Relaxed structures from a DFT study of these cases:
- the reaction O-H* + Hf(NMe2)4 → O-Hf(NMe2)3* + HNMe2 (Hf(NMe2)4 = tetrakis(dimethylamido)hafnium) at a full inhibitor layer of butylphosphonic acid (bound by BuPO3H2 + OH* → PC4H10O3* + H2O; 5.4 per nm²), less one molecule per cell, on amorphous Al2O3 with 7.2 OH per nm²
- tetrakis(dimethylamido)hafnium adsorbed on a full inhibitor layer of butylphosphonic acid (bound by BuPO3H2 + OH* → PC4H10O3* + H2O; 5.4 per nm²), less one molecule per cell, on amorphous Al2O3 with 7.2 OH per nm²
- the reaction [C4H9O3P]H* + Hf(NMe2)4 → [C4H9O3P]Hf(NMe2)3* + HNMe2 (Hf(NMe2)4 = tetrakis(dimethylamido)hafnium) at a full inhibitor layer of butylphosphonic acid (bound by BuPO3H2 + OH* → PC4H10O3* + H2O; 5.4 per nm²), less one molecule per cell, on amorphous Al2O3 with 7.2 OH per nm²
- the reaction O-H* + Hf(NMe2)4 → O-Hf(NMe2)3* + HNMe2 (Hf(NMe2)4 = tetrakis(dimethylamido)hafnium) at a full inhibitor layer of butylphosphonic acid (bound by BuPO3H2 + OH* → PC4H10O3* + H2O; 5.4 per nm²) on amorphous Al2O3 with 7.2 OH per nm²
- the reaction [C4H9O3P]H* + Hf(NMe2)4 → [C4H9O3P]Hf(NMe2)3* + HNMe2 (Hf(NMe2)4 = tetrakis(dimethylamido)hafnium) at a full inhibitor layer of butylphosphonic acid (bound by BuPO3H2 + OH* → PC4H10O3* + H2O; 5.4 per nm²) on amorphous Al2O3 with 7.2 OH per nm²
- tetrakis(dimethylamido)hafnium adsorbed on a full inhibitor layer of butylphosphonic acid (bound by BuPO3H2 + OH* → PC4H10O3* + H2O; 5.4 per nm²) on amorphous Al2O3 with 7.2 OH per nm²

They can include metastable forms and reference structures, such as a clean host or a free molecule. Learned potentials proposed many of the starting structures, and made any amorphous part.

A slab (Al36C28H83HfN4O71P5), relaxed in r2SCAN+rVV10 with the first 52 atoms held:
228
Lattice="10.3634 0 0 -0.0736 10.699 0 0 0 35" pbc="T T F"
H 0.559 4.656 6
H 9.607 0.713 6.199
H 5.632 10.403 6.731
O 0.467 5.129 6.829
O 9.748 10.666 6.761
H 9.216 6.821 7.071
O 5.081 10.394 7.52
H 5.85 3.325 7.611
H 1.074 0.032 7.696
O 8.667 6.339 7.703
O 9.895 2.857 7.856
O 7.309 9.059 7.923
O 7.394 1.112 8.008
O 5.21 2.731 8.013
O 2.407 3.369 8.13
Al 9.449 4.684 8.081
Al 1.776 5.05 8.104
O 2.843 6.349 8.106
Al 8.641 10.293 8.097
O 1.708 0.529 8.281
Al 1.059 2.227 8.485
Al 5.694 1.061 8.626
O 7.882 4.029 8.639
O 9.609 8.793 8.656
Al 8.473 2.212 8.85
Al 5.698 9.097 8.78
Al 8.071 7.672 8.858
O 3.776 9.044 9.201
Al 3.864 3.176 9.336
O 0.419 4.942 9.326
O 9.387 0.712 9.424
Al 3.141 7.388 9.432
O 4.031 1.361 9.509
O 6.329 7.542 9.528
Al 2.936 10.63 9.5
O 5.972 10.427 9.972
Al 6.879 4.149 10.114
O 0.801 2.328 10.245
O 5.134 4.168 10.174
Al 10.305 8.272 10.16
O 1.593 7.613 10.329
O 9.011 7.104 10.36
O 7.605 2.534 10.503
O 2.728 4.054 10.619
Al 0.226 0.58 10.739
O 4.096 6.629 10.674
Al 0.954 4.024 10.781
O 1.936 10.629 10.955
O 7.274 5.504 11.122
Al 5.875 6.843 11.183
O 9.971 9.604 11.252
Al 4.009 4.947 11.604
Al 8.913 5.923 11.704
Al 5.874 10.229 11.698
O 10.039 4.516 11.928
Al 8.258 1.918 12.024
Al 1.993 7.259 12.106
O 6.251 8.494 12.171
O 9.905 1.354 12.269
O 4.415 0.173 12.369
O 7.196 0.535 12.533
O 4.597 3.424 12.57
O 2.466 5.607 12.617
O 5.246 5.899 12.629
O 0.299 7.451 12.691
Al 2.539 10.344 12.658
Al 10.081 9.154 12.913
Al 4.145 1.816 13.132
O 7.787 3.233 13.125
O 2.775 8.543 13.075
O 2.462 1.469 13.316
Al 6.095 3.549 13.547
O 8.602 5.97 13.458
O 0.889 10.275 13.479
Al 0.729 1.334 13.829
Al 6.987 8.533 13.812
Al 9.367 4.325 13.874
O 8.715 8.651 13.857
Al 6.895 0.79 14.299
O 5.566 1.935 14.254
Al 5.021 6.106 14.327
O 10.248 2.789 14.434
Al 2.146 5.31 14.353
Al 9.799 6.985 14.405
O 0.424 5.427 14.614
O 6.21 9.892 14.702
O 5.92 4.689 14.831
O 6.159 7.346 14.827
O 3.381 6.595 14.855
Al 2.644 8.249 15.045
O 3.034 3.991 15.115
O 0.844 8.079 15.152
O 3.427 9.965 15.2
O 8.247 1.056 15.283
H 2.744 10.597 15.534
O 8.369 4.064 15.601
O 1.137 0.74 15.691
Al 9.072 2.485 15.763
H 6.055 7.592 15.781
O 8.927 7.182 16.017
H 0.517 8.373 16.013
Al 5.05 9.967 16.032
H 8.871 10.497 16.269
Al 6.672 4.366 16.431
P 3.464 3.644 16.582
O 3.352 2.111 16.702
H 4.26 1.555 16.791
O 5.307 0.701 16.926
O 2.773 8.148 16.936
O 5.225 8.486 16.942
O 9.575 10.206 16.915
P 0.352 0.678 16.991
O 4.854 4.114 16.961
H 9.413 4.696 16.965
O 9.977 2.013 17.22
O 7.063 5.948 17.181
H 1.275 3.928 17.264
P 8.482 6.51 17.3
H 2.203 5.421 17.485
C 2.218 4.338 17.641
O 7.164 3.155 17.662
O 9.495 5.364 17.682
P 4.019 7.917 17.842
H 5.572 0.98 17.86
O 4.269 6.543 18.319
H 1.531 9.91 18.288
C 1.304 0.255 18.424
H 2.21 0.866 18.414
H 7.876 8.431 18.518
H 9.595 8.082 18.604
C 8.6 7.626 18.676
H 3.714 10.079 18.846
H 5.356 4.798 18.962
P 6.589 2.951 19.091
C 2.364 4.023 19.129
O 5.68 1.767 19.193
C 3.937 9.075 19.218
H 2.551 2.952 19.278
H 0.247 3.96 19.384
H 3.229 4.554 19.533
H 6.019 9.565 19.506
O 5.933 4.314 19.586
H 9.821 10.662 19.638
C 0.512 0.448 19.723
H 0.953 5.516 19.73
H 8.515 1.886 19.752
H 3.084 8.761 19.829
H 0.322 1.516 19.866
C 1.101 4.438 19.87
H 8.679 3.617 19.977
C 8.41 6.961 20.042
H 9.012 6.049 20.098
C 5.194 9.134 20.086
C 8.013 2.769 20.157
H 7.366 6.651 20.162
H 5.495 8.122 20.372
H 1.318 9.511 20.794
C 1.17 10.587 20.935
H 2.246 0.325 20.987
H 4.796 0.314 20.987
H 9.879 8.178 21.014
H 8.259 8.845 21.047
C 8.824 7.914 21.155
C 1.116 4.103 21.349
H 4.31 6.107 21.316
C 4.956 9.998 21.322
H 1.223 3.027 21.51
H 1.967 7.022 21.518
C 7.719 2.6 21.649
H 6.84 1.965 21.78
H 0.19 4.422 21.836
H 7.023 10.441 21.794
H 4.194 3.487 21.913
H 6.712 4.479 21.892
H 1.946 4.592 21.863
H 4.071 9.626 21.85
H 3.233 2.011 22.074
H 8.555 2.065 22.115
C 0.499 0.128 22.24
H 8.421 4.528 22.242
H 9.769 10.438 22.189
C 6.135 10.033 22.28
C 7.519 3.922 22.375
C 4.431 6.374 22.378
H 4.905 7.364 22.426
H 0.437 1.194 22.472
C 3.982 2.643 22.576
C 2.19 7.242 22.576
C 8.63 7.351 22.554
H 2.527 8.289 22.623
H 6.385 9.034 22.645
H 4.9 2.042 22.65
H 9.282 6.49 22.724
H 7.601 7.017 22.71
H 5.148 5.661 22.811
N 3.179 6.341 23.108
H 1.26 7.163 23.143
H 0.927 10.336 23.077
H 5.922 10.659 23.15
H 8.861 8.097 23.317
N 3.529 3.081 23.875
C 7.233 3.751 23.858
H 6.288 3.229 24.027
H 0.588 3.696 24.182
H 2.553 1.257 24.328
H 8.026 3.18 24.348
H 7.16 4.718 24.363
Hf 3.235 4.975 24.594
C 3.289 1.956 24.755
H 9.841 4.923 24.817
H 4.209 1.38 24.951
C 0.319 4.263 25.079
H 4.954 7.504 25.177
N 1.455 5.014 25.576
H 2.895 2.29 25.722
H 6.456 6.723 25.71
H 10.309 3.546 25.828
N 4.704 5.546 25.892
C 5.379 6.825 25.921
H 0.318 6.456 26.629
H 6.345 4.45 26.668
H 4.775 3.647 26.794
C 5.272 4.621 26.849
C 1.13 5.731 26.791
H 5.291 7.31 26.906
H 2.002 6.276 27.158
H 0.796 5.048 27.588
H 5.169 4.987 27.881

A slab (Al36C28H83HfN4O71P5), relaxed in r2SCAN+rVV10 with the first 52 atoms held:
228
Lattice="10.3634 0 0 -0.0736 10.699 0 0 0 35" pbc="T T F"
H 0.559 4.656 6
H 9.607 0.713 6.199
H 5.632 10.403 6.731
O 0.467 5.129 6.829
O 9.748 10.666 6.761
H 9.216 6.821 7.071
O 5.081 10.394 7.52
H 5.85 3.325 7.611
H 1.074 0.032 7.696
O 8.667 6.339 7.703
O 9.895 2.857 7.856
O 7.309 9.059 7.923
O 7.394 1.112 8.008
O 5.21 2.731 8.013
O 2.407 3.369 8.13
Al 9.449 4.684 8.081
Al 1.776 5.05 8.104
O 2.843 6.349 8.106
Al 8.641 10.293 8.097
O 1.708 0.529 8.281
Al 1.059 2.227 8.485
Al 5.694 1.061 8.626
O 7.882 4.029 8.639
O 9.609 8.793 8.656
Al 8.473 2.212 8.85
Al 5.698 9.097 8.78
Al 8.071 7.672 8.858
O 3.776 9.044 9.201
Al 3.864 3.176 9.336
O 0.419 4.942 9.326
O 9.387 0.712 9.424
Al 3.141 7.388 9.432
O 4.031 1.361 9.509
O 6.329 7.542 9.528
Al 2.936 10.63 9.5
O 5.972 10.427 9.972
Al 6.879 4.149 10.114
O 0.801 2.328 10.245
O 5.134 4.168 10.174
Al 10.305 8.272 10.16
O 1.593 7.613 10.329
O 9.011 7.104 10.36
O 7.605 2.534 10.503
O 2.728 4.054 10.619
Al 0.226 0.58 10.739
O 4.096 6.629 10.674
Al 0.954 4.024 10.781
O 1.936 10.629 10.955
O 7.274 5.504 11.122
Al 5.875 6.843 11.183
O 9.971 9.604 11.252
Al 4.009 4.947 11.604
Al 8.913 5.923 11.704
Al 5.875 10.229 11.698
O 10.04 4.516 11.928
Al 8.259 1.919 12.024
Al 1.993 7.258 12.105
O 6.253 8.494 12.171
O 9.905 1.354 12.269
O 4.415 0.173 12.37
O 7.197 0.535 12.533
O 4.596 3.423 12.57
O 2.466 5.606 12.617
O 5.246 5.898 12.629
O 0.3 7.452 12.691
Al 2.54 10.344 12.658
Al 10.082 9.154 12.912
Al 4.146 1.815 13.132
O 7.786 3.233 13.125
O 2.775 8.543 13.075
O 2.463 1.469 13.316
Al 6.095 3.549 13.546
O 8.602 5.97 13.458
O 0.889 10.276 13.479
Al 0.729 1.335 13.828
Al 6.988 8.533 13.813
Al 9.367 4.325 13.876
O 8.715 8.651 13.857
Al 6.897 0.791 14.298
O 5.566 1.934 14.255
Al 5.021 6.107 14.327
O 10.249 2.788 14.435
Al 2.146 5.31 14.354
Al 9.799 6.986 14.405
O 0.424 5.428 14.615
O 6.213 9.893 14.703
O 5.921 4.69 14.83
O 6.159 7.346 14.827
O 3.381 6.596 14.855
Al 2.644 8.25 15.042
O 3.036 3.992 15.12
O 0.844 8.081 15.151
O 3.428 9.967 15.198
O 8.246 1.058 15.288
H 2.744 10.597 15.534
O 8.373 4.069 15.597
O 1.14 0.739 15.692
Al 9.072 2.487 15.767
H 6.05 7.597 15.78
O 8.924 7.186 16.016
H 0.518 8.377 16.012
Al 5.051 9.969 16.031
H 8.874 10.498 16.277
Al 6.675 4.366 16.428
P 3.467 3.644 16.585
O 3.352 2.111 16.71
H 4.259 1.551 16.803
O 5.299 0.696 16.937
O 2.773 8.15 16.933
O 5.226 8.485 16.938
O 9.578 10.209 16.922
P 0.357 0.68 16.993
O 4.86 4.109 16.962
H 9.427 4.706 16.953
O 9.982 2.016 17.222
O 7.066 5.945 17.183
H 1.28 3.929 17.272
P 8.483 6.512 17.299
H 2.206 5.424 17.486
O 7.172 3.146 17.647
C 2.223 4.341 17.645
O 9.501 5.369 17.677
P 4.02 7.912 17.835
H 5.583 0.971 17.867
O 4.271 6.534 18.303
H 1.538 9.912 18.286
C 1.313 0.258 18.424
H 2.22 0.866 18.408
H 7.868 8.425 18.524
H 9.59 8.091 18.598
C 8.6 7.626 18.676
H 3.705 10.063 18.859
H 5.363 4.773 18.951
P 6.618 2.943 19.084
C 2.371 4.032 19.134
O 5.73 1.744 19.205
C 3.939 9.058 19.22
H 2.548 2.96 19.287
H 0.254 3.993 19.388
H 3.241 4.557 19.533
H 6.02 9.557 19.492
O 5.945 4.298 19.578
H 9.835 10.674 19.648
C 0.53 0.451 19.729
H 8.596 1.947 19.696
H 0.977 5.541 19.734
H 3.095 8.73 19.835
H 0.351 1.52 19.878
C 1.112 4.462 19.875
H 8.685 3.678 19.951
C 8.426 6.957 20.043
C 8.062 2.798 20.127
H 9.03 6.046 20.09
C 5.203 9.12 20.078
H 7.385 6.645 20.174
H 5.511 8.108 20.358
H 1.332 9.502 20.787
C 1.192 10.579 20.934
H 2.271 0.31 20.983
H 4.805 0.295 20.984
H 9.907 8.167 21.006
H 8.29 8.841 21.052
C 8.852 7.907 21.155
H 4.277 6.149 21.287
C 4.969 9.98 21.317
C 1.117 4.127 21.355
H 1.213 3.05 21.517
C 7.808 2.59 21.62
H 1.932 7.052 21.598
H 6.98 1.89 21.757
H 4.201 3.567 21.827
H 0.191 4.455 21.836
H 7.04 10.418 21.77
H 6.665 4.381 21.915
H 1.948 4.61 21.873
H 4.088 9.605 21.85
H 3.303 2.051 21.953
H 8.689 2.112 22.063
C 0.531 0.119 22.245
H 8.373 4.558 22.226
H 9.794 10.448 22.195
C 6.154 10.019 22.267
C 7.524 3.883 22.37
C 4.433 6.39 22.351
H 4.905 7.38 22.407
H 0.488 1.184 22.488
H 4.984 2.124 22.482
C 4.042 2.691 22.46
C 8.666 7.343 22.555
H 6.403 9.022 22.64
H 5.167 5.669 22.742
H 9.318 6.482 22.722
H 7.637 7.012 22.717
C 2.2 7.25 22.651
H 2.542 8.294 22.705
N 3.206 6.334 23.122
H 0.954 10.31 23.074
H 5.949 10.655 23.132
H 1.294 7.16 23.253
H 8.902 8.09 23.317
N 3.607 3.059 23.787
C 7.288 3.668 23.856
H 6.386 3.076 24.036
H 2.719 1.18 24.178
H 0.657 3.65 24.164
H 8.132 3.147 24.318
H 7.156 4.618 24.379
C 3.43 1.892 24.626
Hf 3.308 4.929 24.569
H 4.375 1.348 24.788
H 9.925 4.858 24.859
C 0.404 4.186 25.084
H 5.082 7.435 25.153
H 3.033 2.17 25.608
N 1.55 4.913 25.591
H 6.565 6.622 25.693
H 0.037 3.443 25.811
N 4.786 5.483 25.863
C 5.488 6.746 25.898
H 6.391 4.338 26.649
H 0.43 6.288 26.743
H 4.796 3.587 26.775
C 5.324 4.545 26.825
C 1.254 5.566 26.848
H 5.406 7.23 26.883
H 2.131 6.104 27.214
H 0.952 4.844 27.621
H 5.229 4.92 27.855

A slab (Al36C20H59O71P5), relaxed in r2SCAN+rVV10 with the first 52 atoms held:
191
Lattice="10.3634 0 0 -0.0736 10.699 0 0 0 32.5" pbc="T T F"
H 0.559 4.656 6
H 9.607 0.713 6.199
H 5.632 10.403 6.731
O 0.467 5.129 6.829
O 9.748 10.666 6.761
H 9.216 6.821 7.071
O 5.081 10.394 7.52
H 5.85 3.325 7.611
H 1.074 0.032 7.696
O 8.667 6.339 7.703
O 9.895 2.857 7.856
O 7.309 9.059 7.923
O 7.394 1.112 8.008
O 5.21 2.731 8.013
O 2.407 3.369 8.13
Al 9.449 4.684 8.081
Al 1.776 5.05 8.104
O 2.843 6.349 8.106
Al 8.641 10.293 8.097
O 1.708 0.529 8.281
Al 1.059 2.227 8.485
Al 5.694 1.061 8.626
O 7.882 4.029 8.639
O 9.609 8.793 8.656
Al 8.473 2.212 8.85
Al 5.698 9.097 8.78
Al 8.071 7.672 8.858
O 3.776 9.044 9.201
Al 3.864 3.176 9.336
O 0.419 4.942 9.326
O 9.387 0.712 9.424
Al 3.141 7.388 9.432
O 4.031 1.361 9.509
O 6.329 7.542 9.528
Al 2.936 10.63 9.5
O 5.972 10.427 9.972
Al 6.879 4.149 10.114
O 0.801 2.328 10.245
O 5.134 4.168 10.174
Al 10.305 8.272 10.16
O 1.593 7.613 10.329
O 9.011 7.104 10.36
O 7.605 2.534 10.503
O 2.728 4.054 10.619
Al 0.226 0.58 10.739
O 4.096 6.629 10.674
Al 0.954 4.024 10.781
O 1.936 10.629 10.955
O 7.274 5.504 11.122
Al 5.875 6.843 11.183
O 9.971 9.604 11.252
Al 4.009 4.947 11.604
Al 8.897 5.968 11.706
Al 5.871 10.225 11.712
O 10.041 4.54 11.897
Al 8.211 1.881 12.062
Al 1.976 7.256 12.108
O 6.262 8.458 12.136
O 9.897 1.376 12.263
O 4.385 0.155 12.353
O 7.149 0.533 12.569
O 4.576 3.436 12.562
O 2.451 5.598 12.609
O 5.241 5.891 12.635
O 0.269 7.427 12.665
Al 2.523 10.339 12.661
Al 10.065 9.134 12.919
Al 4.137 1.811 13.094
O 2.748 8.535 13.098
O 7.822 3.271 13.152
O 2.445 1.469 13.3
Al 6.095 3.544 13.538
O 8.594 5.922 13.47
O 0.863 10.271 13.493
Al 9.488 4.316 13.661
Al 0.705 1.335 13.814
Al 6.982 8.461 13.778
O 8.712 8.581 13.877
O 5.564 1.941 14.185
Al 2.123 5.293 14.338
Al 4.993 6.09 14.333
O 10.233 2.84 14.417
Al 9.764 6.96 14.448
Al 6.812 0.726 14.45
O 0.401 5.406 14.56
O 6.124 9.778 14.562
O 6.207 7.26 14.816
O 5.81 4.624 14.859
O 3.349 6.566 14.862
O 8.407 0.937 15.03
O 0.823 8.05 15.15
Al 2.621 8.237 15.071
O 2.837 3.901 15.167
O 3.421 9.961 15.245
H 2.741 10.605 15.56
O 1.191 0.816 15.699
Al 9.042 2.393 15.667
H 6.573 6.984 15.704
O 8.097 3.826 15.946
H 0.487 8.352 16.008
Al 5.088 9.922 15.98
O 8.972 7.103 16.099
H 8.992 10.333 16.104
O 6.007 0.65 16.428
Al 6.343 4.38 16.553
P 3.214 3.835 16.678
H 8.653 4.319 16.758
O 9.665 10.101 16.797
P 0.34 0.655 16.954
H 5.892 1.4 17.023
H 0.97 4.35 16.953
O 4.525 4.538 16.965
O 6.909 6.032 16.982
O 2.708 8.143 16.96
O 3.369 2.327 17.061
O 5.14 8.598 17.075
O 9.862 1.926 17.161
P 8.398 6.401 17.334
C 1.843 4.555 17.577
H 1.987 5.642 17.569
O 9.137 5.136 17.716
O 6.51 3.171 17.873
P 3.93 8.033 17.917
H 3.859 2.314 17.998
C 1.22 0.301 18.444
H 2.117 0.92 18.45
H 8.155 8.532 18.385
H 1.458 9.954 18.387
O 4.189 6.693 18.49
C 8.312 7.51 18.739
H 3.671 10.227 18.89
C 1.556 4.046 19.001
H 1.895 3.012 19.106
H 0.468 4.031 19.106
H 5.042 5.465 19.064
P 5.79 3.306 19.248
H 0.022 7.904 19.249
O 4.534 2.469 19.273
H 7.401 7.204 19.266
C 3.779 9.208 19.274
H 10.338 1.594 19.639
O 5.608 4.823 19.601
H 5.894 9.396 19.645
C 0.369 0.576 19.69
C 9.513 7.398 19.682
H 9.793 10.605 19.701
H 9.791 6.344 19.778
H 2.867 8.969 19.829
H 1.812 5.909 20.042
C 2.151 4.871 20.133
H 3.236 4.9 20.052
C 4.987 9.145 20.209
H 7.192 1.736 20.322
H 7.883 3.357 20.305
C 6.963 2.792 20.498
H 5.116 8.118 20.566
H 2.069 1.052 20.906
C 1.181 0.413 20.969
H 4.763 0.415 21.015
H 9.009 9.032 20.997
H 1.479 10.086 21.04
C 9.211 7.958 21.067
H 8.283 7.503 21.432
C 4.85 10.097 21.392
C 1.761 4.302 21.489
H 2.175 3.298 21.617
H 0.673 4.228 21.591
H 0.924 8.085 21.702
H 6.969 10.363 21.763
C 6.47 3.027 21.926
H 6.125 4.061 22.022
H 3.951 9.835 21.963
H 5.6 2.391 22.122
C -0.031 7.692 22.061
C 0.376 0.755 22.212
H 0.019 1.786 22.173
H 0.099 6.619 22.215
H 9.867 0.103 22.308
H 2.133 4.921 22.308
C 6.068 10.058 22.303
H 6.243 9.048 22.683
H 8.407 3.411 22.765
H 7.914 1.733 22.859
C 7.549 2.759 22.967
H 10.129 8.15 23.031
H 0.974 0.643 23.119
H 6.028 0.025 23.161
C 7.055 2.985 24.389
H 6.707 4.012 24.523
H 6.219 2.322 24.624
H 7.843 2.801 25.121

A slab (Al36C20H59O71P5), relaxed in r2SCAN+rVV10 with the first 52 atoms held:
191
Lattice="10.3634 0 0 -0.0736 10.699 0 0 0 32.5" pbc="T T F"
H 0.559 4.656 6
H 9.607 0.713 6.199
H 5.632 10.403 6.731
O 0.467 5.129 6.829
O 9.748 10.666 6.761
H 9.216 6.821 7.071
O 5.081 10.394 7.52
H 5.85 3.325 7.611
H 1.074 0.032 7.696
O 8.667 6.339 7.703
O 9.895 2.857 7.856
O 7.309 9.059 7.923
O 7.394 1.112 8.008
O 5.21 2.731 8.013
O 2.407 3.369 8.13
Al 9.449 4.684 8.081
Al 1.776 5.05 8.104
O 2.843 6.349 8.106
Al 8.641 10.293 8.097
O 1.708 0.529 8.281
Al 1.059 2.227 8.485
Al 5.694 1.061 8.626
O 7.882 4.029 8.639
O 9.609 8.793 8.656
Al 8.473 2.212 8.85
Al 5.698 9.097 8.78
Al 8.071 7.672 8.858
O 3.776 9.044 9.201
Al 3.864 3.176 9.336
O 0.419 4.942 9.326
O 9.387 0.712 9.424
Al 3.141 7.388 9.432
O 4.031 1.361 9.509
O 6.329 7.542 9.528
Al 2.936 10.63 9.5
O 5.972 10.427 9.972
Al 6.879 4.149 10.114
O 0.801 2.328 10.245
O 5.134 4.168 10.174
Al 10.305 8.272 10.16
O 1.593 7.613 10.329
O 9.011 7.104 10.36
O 7.605 2.534 10.503
O 2.728 4.054 10.619
Al 0.226 0.58 10.739
O 4.096 6.629 10.674
Al 0.954 4.024 10.781
O 1.936 10.629 10.955
O 7.274 5.504 11.122
Al 5.875 6.843 11.183
O 9.971 9.604 11.252
Al 4.009 4.947 11.604
Al 8.912 5.923 11.704
Al 5.87 10.232 11.698
O 10.039 4.515 11.926
Al 8.254 1.916 12.028
Al 2.001 7.262 12.105
O 6.246 8.496 12.176
O 9.902 1.352 12.27
O 4.414 0.178 12.372
O 7.188 0.536 12.538
O 4.597 3.427 12.572
O 2.465 5.607 12.612
O 5.244 5.898 12.627
O 0.304 7.45 12.687
Al 2.542 10.343 12.657
Al 10.087 9.153 12.911
Al 4.143 1.82 13.138
O 7.789 3.241 13.125
O 2.785 8.544 13.076
O 2.462 1.467 13.321
O 8.61 5.966 13.462
O 0.894 10.274 13.473
Al 6.096 3.556 13.55
Al 0.728 1.328 13.83
Al 6.997 8.545 13.809
Al 9.37 4.322 13.865
O 8.723 8.648 13.859
Al 6.878 0.785 14.305
O 5.565 1.944 14.257
Al 2.147 5.306 14.346
Al 5.024 6.112 14.324
O 10.249 2.792 14.426
Al 9.818 6.983 14.395
O 0.426 5.422 14.611
O 6.213 9.882 14.713
O 5.922 4.698 14.837
O 3.387 6.586 14.846
O 6.206 7.323 14.808
O 3.011 3.97 15.101
O 0.857 8.079 15.14
Al 2.657 8.24 15.059
O 3.457 9.939 15.232
O 8.248 1.048 15.264
O 8.346 4.038 15.627
H 2.789 10.583 15.563
O 1.098 0.728 15.687
Al 9.078 2.471 15.744
H 6.512 7.165 15.726
O 8.973 7.188 16.025
H 0.532 8.351 16.01
Al 5.085 9.924 16.076
H 8.845 10.479 16.256
Al 6.656 4.35 16.448
O 3.354 2.051 16.634
P 3.448 3.591 16.555
H 4.27 1.529 16.747
O 5.359 0.7 16.913
O 4.841 4.054 16.929
O 2.757 8.099 16.941
O 9.539 10.189 16.912
P 0.316 0.661 16.987
H 9.33 4.643 17.017
O 5.204 8.493 17.04
O 7.051 6.007 17.084
O 9.946 2 17.218
H 1.254 3.87 17.275
P 8.491 6.516 17.292
H 2.204 5.349 17.503
C 2.207 4.263 17.642
O 9.444 5.339 17.707
H 5.559 1.015 17.845
O 7.162 3.275 17.792
P 3.997 7.871 17.86
O 4.261 6.476 18.285
H 1.474 9.897 18.314
C 1.255 0.247 18.427
H 2.167 0.849 18.42
H 7.897 8.45 18.502
C 8.578 7.613 18.685
H 9.594 8.024 18.683
H 5.256 5.017 18.939
H 3.591 9.969 18.923
C 2.394 3.928 19.12
O 5.508 1.919 19.168
P 6.434 3.095 19.153
H 2.455 2.842 19.256
C 3.822 8.962 19.283
H 3.344 4.331 19.47
H 0.312 4.076 19.64
O 5.782 4.479 19.573
H 5.907 9.391 19.607
H 9.774 10.639 19.636
C 0.441 0.471 19.708
H 0.197 1.535 19.793
H 1.202 5.573 19.806
H 2.953 8.615 19.851
C 1.268 4.491 19.976
H 7.217 6.619 20.032
C 8.273 6.906 20.007
H 8.847 5.977 20.064
H 8.487 3.644 20.239
C 5.047 9.046 20.193
H 8.1 1.926 20.344
C 7.679 2.933 20.437
H 5.299 8.051 20.576
H 4.582 0.286 20.919
H 1.333 9.644 20.872
C 1.185 0.014 20.955
H 2.154 0.522 21.003
H 8.095 8.731 21.128
C 8.618 7.773 21.208
H 9.691 8.004 21.187
C 4.807 10.022 21.343
C 1.481 4.208 21.456
H 1.531 3.132 21.645
H 6.853 10.654 21.646
C 7.085 3.153 21.831
H 2.42 4.643 21.805
H 6.183 2.541 21.944
H 6.759 4.194 21.913
H 3.968 9.66 21.949
H 0.673 4.616 22.066
C 0.394 0.274 22.228
C 6.027 10.231 22.226
H 9.72 10.457 22.203
H 0.194 1.339 22.353
C 8.261 7.094 22.522
H 8.785 6.139 22.621
H 7.189 6.886 22.573
H 6.371 9.292 22.668
H 8.994 3.381 22.792
H 8.317 1.769 22.915
H 5.887 0.225 23.043
C 8.058 2.832 22.955
H 0.862 10.627 23.11
H 8.526 7.712 23.383
C 7.491 3.173 24.326
H 7.261 4.238 24.399
H 6.565 2.623 24.511
H 8.191 2.925 25.125
